Relaxed structures from a DFT study of an adatom of Ge on free-standing monolayer 2H-MoS2

They can include metastable forms and reference structures, such as a clean host or a free molecule. Learned potentials proposed many of the starting structures, and made any amorphous part.

A slab (GeMo36S72, charge -2), relaxed in HSE06:
109
Lattice="18.902 0 0 -9.451 16.3696 0 0 0 19" pbc="T T F"
S 0 1.843 6.817
S 3.145 1.816 6.845
S 6.3 1.816 6.848
S 9.452 1.816 6.848
S 12.608 1.816 6.846
S 15.751 1.842 6.818
S 4.723 4.548 6.848
S 7.876 4.547 6.848
S 11.03 4.548 6.849
S 1.572 4.552 6.849
S 6.299 7.278 6.848
S 9.454 7.278 6.849
S 4.72 10.005 6.85
S 7.877 10.01 6.847
S 6.281 12.72 6.818
S 9.471 12.72 6.819
S -7.855 15.448 6.817
S 4.707 15.449 6.82
S -4.723 15.455 6.849
S 1.574 15.455 6.849
S 7.875 15.46 6.849
S -1.575 4.547 6.854
S 14.18 4.55 6.851
S -3.148 7.279 6.855
S -0.002 7.279 6.855
S 3.147 7.278 6.854
S 12.605 7.278 6.854
S -4.722 10.004 6.855
S -1.575 10.004 6.858
S 1.571 10.004 6.855
S 11.031 10.006 6.851
S -6.301 12.732 6.854
S -3.149 12.728 6.855
S -0.002 12.728 6.855
S 3.15 12.732 6.854
S -1.575 15.456 6.853
Mo 0.045 0.025 8.347
Mo 6.301 -0.001 8.397
Mo 9.451 -0.001 8.397
Mo 15.708 0.028 8.35
Mo 1.564 2.726 8.388
Mo 4.724 2.728 8.392
Mo 7.876 2.726 8.394
Mo 11.028 2.728 8.393
Mo 14.188 2.726 8.39
Mo 17.326 2.712 8.386
Mo -3.148 5.461 8.399
Mo -0.002 5.461 8.399
Mo 3.15 5.457 8.397
Mo 6.299 5.458 8.394
Mo 9.453 5.458 8.394
Mo 12.602 5.457 8.398
Mo -4.723 8.187 8.403
Mo -1.575 8.186 8.405
Mo 1.572 8.187 8.403
Mo 4.725 8.185 8.397
Mo 7.876 8.186 8.393
Mo 11.027 8.185 8.398
Mo -6.296 10.913 8.4
Mo -3.15 10.913 8.404
Mo -0.001 10.913 8.404
Mo 3.145 10.913 8.399
Mo 6.297 10.923 8.39
Mo 9.454 10.924 8.39
Mo -4.723 13.637 8.399
Mo -1.575 13.638 8.402
Mo 1.573 13.637 8.399
Mo 4.739 13.649 8.387
Mo 7.877 13.59 8.35
Mo 11.012 13.65 8.386
Mo -6.308 16.361 8.388
Mo 3.157 16.362 8.389
S -0.001 1.793 9.942
S 3.143 1.814 9.935
S 6.298 1.818 9.941
S 9.454 1.818 9.941
S 12.608 1.814 9.937
S 15.753 1.795 9.945
S -1.575 4.53 9.938
S 1.57 4.54 9.942
S 4.724 4.545 9.941
S 7.876 4.547 9.941
S 11.028 4.545 9.941
S 14.182 4.541 9.943
S 3.151 7.275 9.945
S 6.302 7.278 9.941
S 9.45 7.278 9.942
S 12.601 7.275 9.945
S 4.729 10.011 9.943
S 7.875 10.012 9.937
S 11.023 10.012 9.943
S -6.316 12.741 9.937
S 3.165 12.741 9.938
S 6.321 12.745 9.944
S 9.43 12.746 9.945
S -7.899 15.473 9.943
S -4.734 15.46 9.942
S -1.575 15.461 9.945
S 1.583 15.459 9.943
S 4.748 15.472 9.942
S -3.149 7.275 9.952
S -0.001 7.275 9.951
S -4.726 10.005 9.951
S -1.575 10.004 9.953
S 1.575 10.005 9.951
S -3.152 12.732 9.951
S 0.001 12.732 9.951
S 7.877 15.46 10.049
Ge 7.889 15.46 12.183

A slab (GeMo36S72, charge +2), relaxed in rev-vdW-DF2:
109
Lattice="19.0201 0 0 -9.5101 16.4719 0 0 0 19" pbc="T T F"
S 6.337 1.833 7.141
S 9.51 1.832 7.127
S 12.682 1.833 7.141
S 4.756 4.571 7.141
S 7.926 4.575 7.124
S 11.094 4.575 7.124
S 14.263 4.571 7.142
S -3.173 7.315 7.134
S -0.001 7.304 7.143
S 3.171 7.315 7.134
S 6.341 7.319 7.126
S 9.509 7.319 7.124
S 12.677 7.319 7.127
S -4.762 10.067 7.134
S -1.589 10.064 7.132
S 1.587 10.064 7.132
S 4.76 10.067 7.134
S 7.928 10.066 7.141
S 11.09 10.066 7.141
S -3.185 12.819 7.142
S -0.001 12.815 7.132
S 3.183 12.82 7.143
S -1.59 15.561 7.134
S 1.588 15.56 7.134
S 0 1.81 7.235
S 3.169 1.828 7.171
S 15.852 1.829 7.172
S -1.591 4.555 7.166
S 1.589 4.556 7.165
S -6.36 12.818 7.165
S 6.357 12.816 7.165
S 9.509 12.811 7.171
S -7.944 15.566 7.233
S -4.771 15.571 7.165
S 4.769 15.57 7.166
S 7.943 15.566 7.233
Mo 6.347 0.006 8.715
Mo 9.509 0.004 8.7
Mo 12.672 0.006 8.715
Mo 7.93 2.749 8.699
Mo 11.09 2.749 8.699
Mo 4.769 2.753 8.726
Mo 14.25 2.753 8.728
Mo -0.001 5.481 8.727
Mo 3.179 5.494 8.715
Mo 6.347 5.492 8.699
Mo 9.51 5.49 8.693
Mo 12.673 5.492 8.7
Mo 15.839 5.494 8.715
Mo -1.588 8.233 8.703
Mo 1.587 8.233 8.703
Mo 4.758 8.233 8.699
Mo 7.926 8.229 8.699
Mo 11.092 8.229 8.699
Mo 14.26 8.234 8.7
Mo -3.175 10.98 8.703
Mo -0.001 10.981 8.698
Mo 3.173 10.98 8.703
Mo 6.341 10.97 8.715
Mo 9.509 10.964 8.726
Mo 12.677 10.971 8.715
Mo -4.764 13.731 8.725
Mo -1.588 13.73 8.703
Mo 1.585 13.73 8.703
Mo 4.761 13.731 8.726
Mo 0 -0.001 8.82
Mo 3.187 0.027 8.762
Mo 15.831 0.027 8.762
Mo 1.618 2.747 8.762
Mo 17.402 2.747 8.764
Mo 7.939 13.695 8.761
Mo 11.079 13.696 8.761
S 6.365 1.838 10.283
S 9.51 1.834 10.269
S 12.654 1.838 10.283
S 3.219 1.857 10.329
S 15.801 1.857 10.33
S -1.607 4.607 10.301
S 1.605 4.607 10.301
S 4.776 4.593 10.283
S 7.932 4.579 10.267
S 11.087 4.579 10.267
S 14.244 4.593 10.284
S -3.178 7.331 10.275
S -0.001 7.328 10.277
S 3.176 7.33 10.274
S 6.343 7.318 10.269
S 9.509 7.312 10.267
S 12.675 7.318 10.269
S 7.919 10.039 10.283
S 11.099 10.039 10.283
S -4.751 10.056 10.275
S -1.585 10.067 10.268
S 1.583 10.066 10.268
S 4.749 10.056 10.274
S -6.324 12.779 10.299
S -3.165 12.808 10.277
S -0.001 12.81 10.268
S 3.162 12.808 10.277
S 6.323 12.777 10.3
S 9.509 12.755 10.328
S -4.719 15.558 10.299
S -1.575 15.557 10.274
S 1.573 15.557 10.275
S 4.718 15.558 10.3
S 0.001 1.924 10.358
S -7.845 15.508 10.354
S 7.842 15.507 10.352
Ge 9.507 16.47 11.876

A slab (GeMo36S72, charge +1, net moment 1 μB), relaxed in rev-vdW-DF2:
109
Lattice="19.0201 0 0 -9.5101 16.4719 0 0 0 19" pbc="T T F"
S 0.003 1.832 7.003
S 3.174 1.832 6.996
S 6.343 1.832 6.999
S 9.511 1.831 7.01
S 12.675 1.82 7.024
S 15.852 1.826 7.018
S -1.584 4.575 7.002
S 1.588 4.577 6.997
S 4.758 4.577 6.999
S 7.925 4.576 7.004
S 11.094 4.573 7.009
S 14.263 4.565 7.012
S -3.171 7.318 7.002
S 0.003 7.322 7
S 3.174 7.322 7.004
S 6.341 7.321 7.01
S 9.507 7.321 7.009
S 12.676 7.319 7.006
S -4.758 10.066 7.002
S -1.582 10.068 7.001
S 1.592 10.068 7.009
S 4.76 10.066 7.02
S 7.914 10.067 7.024
S 11.085 10.069 7.012
S -6.34 12.812 7.002
S -3.168 12.813 7
S 0.005 12.817 7.009
S 3.178 12.816 7.026
S 9.508 12.815 7.017
S -7.922 15.559 7.003
S -4.752 15.558 6.997
S -1.582 15.56 7.004
S 1.588 15.561 7.02
S 7.931 15.56 7.011
S 6.337 12.812 7.056
S 4.753 15.554 7.056
Mo 0.011 0.006 8.579
Mo 3.176 0.004 8.567
Mo 6.34 0.003 8.568
Mo 9.503 0.003 8.583
Mo 12.657 0.004 8.606
Mo 15.882 0.002 8.594
Mo -1.578 2.75 8.576
Mo 1.591 2.748 8.567
Mo 4.757 2.746 8.566
Mo 7.923 2.746 8.573
Mo 11.09 2.748 8.584
Mo 14.264 2.738 8.588
Mo -3.169 5.489 8.573
Mo 0.003 5.491 8.568
Mo 3.172 5.489 8.568
Mo 6.34 5.488 8.573
Mo 9.508 5.489 8.575
Mo 12.678 5.489 8.577
Mo -4.756 8.235 8.571
Mo -1.584 8.236 8.568
Mo 1.587 8.233 8.572
Mo 4.754 8.229 8.583
Mo 7.925 8.23 8.584
Mo 11.093 8.235 8.577
Mo -6.341 10.983 8.573
Mo -3.17 10.982 8.568
Mo 0.001 10.982 8.574
Mo 3.171 10.976 8.588
Mo 6.332 10.96 8.606
Mo 9.504 10.984 8.587
Mo -7.918 13.731 8.576
Mo -4.753 13.729 8.568
Mo -1.587 13.729 8.572
Mo 1.581 13.73 8.588
Mo 4.74 13.718 8.616
Mo 7.943 13.753 8.594
S 0.014 1.841 10.143
S 3.175 1.833 10.136
S 6.337 1.831 10.138
S 9.499 1.836 10.149
S -1.579 4.582 10.141
S 1.588 4.576 10.136
S 4.754 4.572 10.138
S 7.922 4.574 10.143
S 11.091 4.581 10.147
S 14.267 4.578 10.146
S -3.169 7.322 10.138
S -0.001 7.319 10.137
S 3.165 7.31 10.143
S 6.34 7.309 10.149
S 9.513 7.315 10.147
S 12.682 7.322 10.142
S -4.754 10.067 10.138
S -1.587 10.065 10.137
S 1.577 10.057 10.147
S 11.098 10.066 10.146
S -6.331 12.813 10.141
S -3.172 12.812 10.137
S -0.012 12.809 10.147
S -7.909 15.563 10.143
S -4.753 15.559 10.136
S -1.596 15.558 10.143
S 12.667 1.847 10.161
S 15.866 1.844 10.153
S 4.743 10.042 10.164
S 7.934 10.047 10.16
S 3.14 12.794 10.166
S 6.378 12.809 10.18
S 9.53 12.818 10.152
S 1.558 15.559 10.164
S 4.772 15.591 10.18
S 7.953 15.573 10.168
Ge 5.33 14.057 12.004

A slab (GeMo36S72, net moment 2 μB), relaxed in rev-vdW-DF2:
109
Lattice="19.0201 0 0 -9.5101 16.4719 0 0 0 19" pbc="T T F"
S 0.003 1.841 6.777
S 3.171 1.831 6.789
S 6.341 1.83 6.79
S 9.51 1.83 6.79
S 12.68 1.831 6.789
S 15.847 1.841 6.778
S -1.585 4.576 6.792
S 1.586 4.579 6.79
S 4.755 4.576 6.79
S 7.925 4.576 6.79
S 11.095 4.576 6.79
S 14.265 4.578 6.79
S -3.17 7.322 6.793
S 0 7.322 6.793
S 3.169 7.321 6.792
S 6.34 7.321 6.79
S 9.511 7.32 6.79
S 12.681 7.321 6.792
S -4.754 10.066 6.793
S -1.585 10.066 6.794
S 1.584 10.066 6.793
S 4.753 10.064 6.79
S 7.925 10.065 6.789
S 11.098 10.064 6.79
S -6.339 12.811 6.792
S -3.17 12.811 6.793
S 0 12.811 6.793
S 3.169 12.811 6.792
S 6.333 12.804 6.777
S 9.518 12.804 6.777
S -7.914 15.554 6.777
S -4.752 15.556 6.79
S -1.585 15.556 6.792
S 1.582 15.556 6.79
S 4.745 15.554 6.778
S 7.925 15.557 6.794
Mo 0.024 0.014 8.339
Mo 15.827 0.013 8.34
Mo 7.925 13.7 8.339
Mo 6.341 0 8.359
Mo 9.51 0 8.359
Mo 1.584 2.748 8.355
Mo 4.756 2.746 8.357
Mo 7.925 2.745 8.358
Mo 11.094 2.746 8.357
Mo 14.266 2.748 8.356
Mo 17.435 2.74 8.354
Mo -3.171 5.491 8.36
Mo 0.001 5.491 8.359
Mo 3.171 5.491 8.359
Mo 6.34 5.491 8.358
Mo 9.51 5.491 8.358
Mo 12.68 5.491 8.359
Mo -4.755 8.236 8.361
Mo -1.585 8.236 8.361
Mo 1.585 8.236 8.361
Mo 4.755 8.235 8.359
Mo 7.925 8.235 8.357
Mo 11.095 8.235 8.359
Mo -6.34 10.981 8.359
Mo -3.17 10.981 8.361
Mo 0 10.981 8.361
Mo 3.171 10.981 8.359
Mo 6.338 10.981 8.355
Mo 9.513 10.981 8.356
Mo -4.755 13.727 8.359
Mo -1.585 13.726 8.361
Mo 1.585 13.727 8.359
Mo 4.76 13.729 8.354
Mo 11.091 13.729 8.354
Mo -6.338 16.47 8.355
Mo 3.169 16.47 8.356
S 0.002 1.827 9.924
S 3.171 1.83 9.924
S 6.34 1.831 9.926
S 9.51 1.831 9.926
S 12.68 1.83 9.924
S 15.848 1.827 9.925
S -1.585 4.57 9.925
S 1.586 4.575 9.926
S 4.756 4.575 9.926
S 7.925 4.576 9.926
S 11.095 4.575 9.926
S 14.265 4.575 9.926
S -3.17 7.32 9.929
S 0 7.32 9.929
S 3.171 7.32 9.927
S 6.341 7.321 9.926
S 9.509 7.321 9.926
S 12.679 7.32 9.927
S -4.756 10.067 9.929
S -1.585 10.066 9.929
S 1.586 10.067 9.929
S 4.756 10.066 9.926
S 7.925 10.066 9.924
S 11.094 10.066 9.926
S -6.345 12.814 9.925
S -3.171 12.812 9.929
S 0.001 12.812 9.929
S 3.175 12.814 9.925
S 6.344 12.811 9.924
S 9.506 12.812 9.924
S -7.927 15.56 9.924
S -4.755 15.558 9.926
S -1.585 15.558 9.927
S 1.585 15.558 9.926
S 4.757 15.56 9.924
S 7.926 15.557 9.909
Ge 7.928 15.557 12.223

A slab (GeMo36S72, charge -1, net moment 1 μB), relaxed in rev-vdW-DF2:
109
Lattice="19.0201 0 0 -9.5101 16.4719 0 0 0 19" pbc="T T F"
S 7.94 15.566 6.94
S 0.001 1.832 6.98
S 3.174 1.832 6.983
S 6.344 1.832 6.988
S 9.514 1.831 6.994
S 12.675 1.827 6.993
S 15.85 1.835 6.981
S -1.589 4.578 6.988
S 1.585 4.579 6.985
S 4.759 4.578 6.988
S 7.928 4.577 6.992
S 11.096 4.576 6.997
S 14.263 4.571 6.997
S -3.173 7.321 6.993
S -0.002 7.322 6.989
S 3.171 7.323 6.987
S 6.343 7.324 6.994
S 9.512 7.322 6.997
S 12.679 7.32 6.997
S -4.757 10.063 6.993
S -1.59 10.063 6.988
S 1.584 10.067 6.987
S 4.759 10.069 6.985
S 7.919 10.063 6.993
S 11.09 10.067 6.997
S -6.339 12.807 6.988
S -3.17 12.809 6.989
S 0 12.81 6.986
S 3.157 12.804 6.955
S 6.347 12.814 6.992
S 9.515 12.809 6.98
S -7.923 15.557 6.98
S -4.752 15.555 6.985
S -1.583 15.556 6.987
S 1.59 15.559 6.985
S 4.761 15.562 6.992
Mo 3.173 0.002 8.549
Mo -1.583 2.745 8.55
Mo 1.588 2.747 8.549
Mo 3.172 10.99 8.548
Mo -7.924 13.728 8.55
Mo 1.594 13.724 8.548
Mo 4.725 13.71 8.536
Mo 7.937 13.78 8.531
Mo 6.392 16.455 8.531
Mo 9.503 16.468 8.543
Mo 6.341 0 8.554
Mo 12.671 0.001 8.554
Mo 4.756 2.746 8.553
Mo 7.926 2.747 8.559
Mo 11.097 2.746 8.563
Mo 14.261 2.735 8.56
Mo -3.171 5.491 8.56
Mo 0 5.491 8.555
Mo 3.171 5.492 8.554
Mo 6.342 5.491 8.559
Mo 9.508 5.49 8.564
Mo 12.682 5.491 8.565
Mo -4.756 8.235 8.563
Mo -1.587 8.237 8.559
Mo 1.584 8.236 8.555
Mo 4.752 8.238 8.557
Mo 7.927 8.237 8.564
Mo 11.096 8.237 8.565
Mo -6.34 10.98 8.56
Mo -3.171 10.979 8.559
Mo -0.007 10.977 8.553
Mo 6.336 10.972 8.554
Mo 9.499 10.983 8.56
Mo -4.755 13.726 8.555
Mo -1.585 13.726 8.554
Mo 0.001 16.468 8.556
S 0.002 1.827 10.117
S 3.169 1.83 10.118
S 6.339 1.83 10.124
S 9.51 1.827 10.126
S 12.68 1.825 10.133
S 15.861 1.812 10.112
S -1.584 4.571 10.123
S 1.586 4.574 10.12
S 4.755 4.574 10.124
S 7.923 4.574 10.131
S 11.096 4.575 10.132
S 14.268 4.567 10.128
S -3.169 7.322 10.13
S 0.001 7.321 10.123
S 3.168 7.322 10.123
S 6.337 7.322 10.126
S 9.51 7.322 10.133
S 12.681 7.321 10.133
S -4.754 10.067 10.13
S -1.587 10.065 10.128
S 1.587 10.071 10.12
S 4.752 10.068 10.129
S 7.92 10.069 10.133
S 11.09 10.073 10.128
S -6.343 12.815 10.123
S -3.169 12.812 10.123
S 0.005 12.811 10.12
S 3.172 12.813 10.123
S 9.5 12.83 10.111
S -7.927 15.56 10.116
S -4.756 15.558 10.12
S -1.585 15.554 10.123
S 1.585 15.553 10.129
S 7.916 15.551 10.147
S 6.33 12.876 10.183
S 4.806 15.515 10.184
Ge 5.594 14.204 12.06

A slab (GeMo36S72, charge -2), relaxed in r2SCAN+rVV10:
109
Lattice="19.0338 0 0 -9.5169 16.4837 0 0 0 19" pbc="T T F"
S 0.004 1.838 7.014
S 3.179 1.835 7.016
S 6.354 1.836 7.025
S 9.524 1.834 7.038
S 12.686 1.822 7.042
S 15.862 1.839 7.02
S -1.591 4.584 7.026
S 1.589 4.584 7.019
S 4.767 4.585 7.026
S 7.936 4.582 7.032
S 11.106 4.579 7.042
S 14.271 4.572 7.037
S -3.178 7.323 7.031
S -0.003 7.327 7.025
S 3.177 7.33 7.027
S 6.35 7.331 7.038
S 9.519 7.328 7.042
S 12.686 7.324 7.038
S -4.763 10.07 7.03
S -1.596 10.067 7.022
S 1.585 10.073 7.023
S 4.762 10.076 7.022
S 7.922 10.075 7.042
S 11.096 10.073 7.037
S -6.342 12.813 7.026
S -3.173 12.817 7.025
S -0.001 12.819 7.022
S 3.158 12.813 6.992
S 6.358 12.823 7.043
S 9.525 12.817 7.019
S -7.924 15.568 7.014
S -4.753 15.568 7.019
S -1.581 15.57 7.026
S 1.591 15.57 7.021
S 4.768 15.578 7.041
S 7.95 15.579 6.973
Mo 3.18 0.005 8.568
Mo 6.343 0.002 8.576
Mo -1.582 2.748 8.573
Mo 4.76 2.748 8.575
Mo 11.106 2.747 8.594
Mo 14.278 2.74 8.591
Mo 1.594 2.751 8.568
Mo 7.934 2.754 8.586
Mo 0.004 5.495 8.577
Mo 3.173 5.492 8.576
Mo 6.352 5.494 8.586
Mo 9.511 5.491 8.595
Mo 12.695 5.495 8.594
Mo 15.854 5.494 8.585
Mo -1.59 8.242 8.581
Mo 1.582 8.243 8.576
Mo 7.933 8.245 8.594
Mo 11.107 8.246 8.594
Mo 14.273 8.24 8.588
Mo 4.759 8.253 8.586
Mo -3.173 10.985 8.58
Mo -0.014 10.981 8.572
Mo 3.179 10.997 8.569
Mo 6.322 10.976 8.586
Mo 9.513 10.995 8.591
Mo 12.685 10.983 8.585
Mo -7.928 13.739 8.572
Mo -4.756 13.74 8.576
Mo -1.587 13.732 8.575
Mo 1.595 13.738 8.569
Mo 4.722 13.717 8.557
Mo 7.955 13.803 8.554
Mo 0.01 16.478 8.585
Mo 3.151 16.469 8.586
Mo 6.413 16.47 8.555
Mo 9.511 16.48 8.562
S 0.007 1.832 10.122
S 3.173 1.832 10.124
S 6.345 1.832 10.133
S 9.517 1.829 10.14
S 12.692 1.818 10.144
S 15.879 1.814 10.123
S -1.584 4.576 10.131
S 1.589 4.576 10.128
S 4.759 4.578 10.133
S 7.929 4.577 10.147
S 11.107 4.578 10.148
S 14.28 4.572 10.144
S -3.17 7.326 10.14
S 0 7.326 10.13
S 3.167 7.326 10.131
S 6.343 7.327 10.14
S 9.518 7.329 10.148
S 12.692 7.327 10.148
S -4.757 10.075 10.14
S -1.59 10.071 10.135
S 1.587 10.078 10.124
S 4.747 10.074 10.148
S 7.921 10.082 10.144
S 11.1 10.081 10.143
S -6.346 12.824 10.131
S -3.172 12.821 10.13
S 0.005 12.819 10.124
S 3.167 12.818 10.124
S 9.511 12.844 10.122
S -7.927 15.574 10.122
S -4.759 15.571 10.128
S -1.589 15.564 10.131
S 1.581 15.557 10.147
S 6.334 12.897 10.21
S 4.819 15.519 10.212
S 7.938 15.571 10.153
Ge 5.622 14.225 12.027
